Relaxed surfaces of Ag3ZrTe4 (P-43m)

Miller indices refer to the conventional cell with roughly a = 6.5 Å. A slab's termination, or an adsorbate's site, needn't be the most stable one. Unless it was free, the lattice is the bulk crystal's, which may come from another functional.

A (100) slab (12 Ag, 16 Te and 4 Zr atoms), relaxed in r2SCAN+rVV10:
32
Lattice="8.9609 0 0 0 8.9609 0 0 0 27.6727" pbc="T T F"
Ag 4.48 0 7.744
Te 2.184 4.48 8.908
Te 6.777 4.48 8.908
Te 2.159 0 9.065
Te 6.802 0 9.065
Ag 2.299 2.323 10.617
Ag 6.662 2.323 10.617
Zr 0 4.48 10.577
Ag 2.299 6.638 10.617
Ag 6.662 6.638 10.617
Zr 4.48 0 10.705
Te 0 2.204 12.223
Te 0 6.757 12.223
Te 4.48 2.279 12.311
Te 4.48 6.682 12.311
Ag 0 4.48 13.783
Ag 4.48 0 13.889
Te 2.204 0 15.45
Te 6.757 0 15.45
Te 2.279 4.48 15.361
Te 6.682 4.48 15.361
Zr 0 4.48 16.968
Zr 4.48 0 17.096
Ag 2.323 2.299 17.055
Ag 6.638 2.299 17.055
Ag 2.323 6.662 17.055
Ag 6.638 6.662 17.055
Te 0 2.159 18.607
Te 0 6.802 18.607
Te 4.48 2.184 18.765
Te 4.48 6.777 18.765
Ag 0 4.48 19.928

A (100) slab (6 Ag, 8 Te and 2 Zr atoms), relaxed in r2SCAN+rVV10 with the first 8 atoms held:
16
Lattice="6.3363 0 0 0 6.3363 0 0 0 26.1258" pbc="T T F"
Ag 3.168 0 10.668
Ag 0 3.168 10.668
Zr 3.168 3.168 10.668
Te 4.79 1.547 12.29
Te 1.547 4.79 12.29
Ag 3.168 3.168 13.836
Te 1.547 1.547 15.383
Te 4.79 4.79 15.383
Ag 3.168 3.168 7.722
Te 1.517 1.517 9.016
Te 4.819 4.819 9.016
Ag 3.168 0 17.042
Ag 0 3.168 17.042
Zr 3.168 3.168 16.996
Te 4.727 1.609 18.635
Te 1.609 4.727 18.635

A (111) slab (9 Ag, 12 Te and 3 Zr atoms), relaxed in r2SCAN+rVV10 with the first 8 atoms held:
24
Lattice="8.9609 0 0 4.4805 7.7604 0 0 0 24.1457" pbc="T T F"
Zr 8.961 5.174 11.158
Te 4.48 2.587 12.008
Te 8.961 2.526 12.094
Te 6.668 6.497 12.094
Te 11.254 6.497 12.094
Ag 4.48 0 12.987
Ag 2.24 3.88 12.987
Ag 6.721 3.88 12.987
Zr 0 0 7.429
Te 2.239 1.293 8.22
Te 6.722 1.293 8.22
Te 4.48 5.175 8.22
Te 8.961 5.174 8.388
Ag 8.961 2.533 9.312
Ag 6.674 6.494 9.312
Ag 11.248 6.494 9.312
Zr 4.48 2.587 14.822
Te 6.772 3.91 15.763
Te 11.15 3.91 15.763
Te 8.961 7.701 15.763
Ag 2.118 1.223 16.317
Ag 6.843 1.223 16.317
Ag 4.48 5.314 16.317
Te 0 0 17.349

A (311) slab (18 Ag, 24 Te and 6 Zr atoms), relaxed in r2SCAN+rVV10 with the first 20 atoms held:
48
Lattice="8.9609 0 0 4.4805 14.86 0 0 0 26.5527" pbc="T T F"
Te 8.961 1.383 11.321
Te 4.48 1.287 11.366
Te 6.668 8.797 11.411
Te 11.254 8.797 11.411
Zr 4.48 4.053 11.855
Ag 2.24 2.026 12.81
Ag 6.721 2.026 12.81
Ag 8.961 9.456 12.81
Te 8.961 12.19 13.231
Te 2.188 4.744 13.321
Te 6.773 4.744 13.321
Te 4.48 12.095 13.276
Zr 0 0 13.765
Ag 4.48 5.404 14.72
Ag 6.721 12.834 14.72
Ag 11.201 12.834 14.72
Te 4.48 8.137 15.142
Te 2.293 0.691 15.232
Te 6.668 0.691 15.232
Te 8.961 8.042 15.187
Te 8.961 9.959 7.713
Te 4.48 9.692 7.819
Zr 4.48 12.376 7.96
Te 8.961 5.635 9.111
Ag 4.48 2.816 9.17
Ag 6.725 10.509 9.236
Ag 11.197 10.509 9.236
Te 6.715 13.257 9.205
Te 11.207 13.257 9.205
Te 4.48 5.48 9.406
Zr 8.961 8.265 9.884
Ag 2.116 6.027 10.854
Ag 6.845 6.027 10.854
Ag 4.48 13.491 10.881
Zr 8.961 10.779 15.653
Ag 8.961 1.866 16.376
Ag 6.737 8.644 16.723
Ag 11.185 8.644 16.723
Te 4.48 3.821 16.937
Te 6.629 11.412 17.14
Te 11.293 11.412 17.14
Zr 4.48 6.572 17.533
Ag 2.082 4.513 17.99
Ag 6.879 4.513 17.99
Ag 8.961 11.96 18.351
Te 8.961 3.138 18.775
Te 2.183 7.061 18.978
Te 6.778 7.061 18.978

A (211) slab (12 Ag, 16 Te and 4 Zr atoms), relaxed in r2SCAN+rVV10 with the first 16 atoms held:
32
Lattice="8.9609 0 0 0 10.9749 0 0 0 24.145" pbc="T T F"
Ag 0 0 10.148
Te 4.48 2.679 10.148
Te 0 2.765 10.087
Zr 4.48 5.487 10.148
Ag 2.24 3.658 11.441
Ag 6.721 3.658 11.441
Te 2.188 6.424 11.471
Te 6.773 6.424 11.471
Zr 0 1.829 12.734
Ag 4.48 7.317 12.734
Te 0 9.996 12.734
Te 4.48 10.082 12.674
Ag 2.24 0 14.028
Ag 6.721 0 14.028
Te 2.293 2.765 14.058
Te 6.668 2.765 14.058
Te 0 6.543 7.258
Te 4.48 6.465 7.489
Zr 0 9.228 7.516
Ag 4.48 3.802 7.722
Te 2.24 10.119 8.735
Te 6.721 10.119 8.735
Ag 2.155 7.321 8.843
Ag 6.805 7.321 8.843
Ag 0 4.126 14.954
Te 4.48 6.21 15.23
Zr 4.48 9.017 15.297
Ag 2.058 7.102 16.079
Ag 6.903 7.102 16.079
Te 2.155 9.793 16.544
Te 6.806 9.793 16.544
Te 0 5.81 17.063
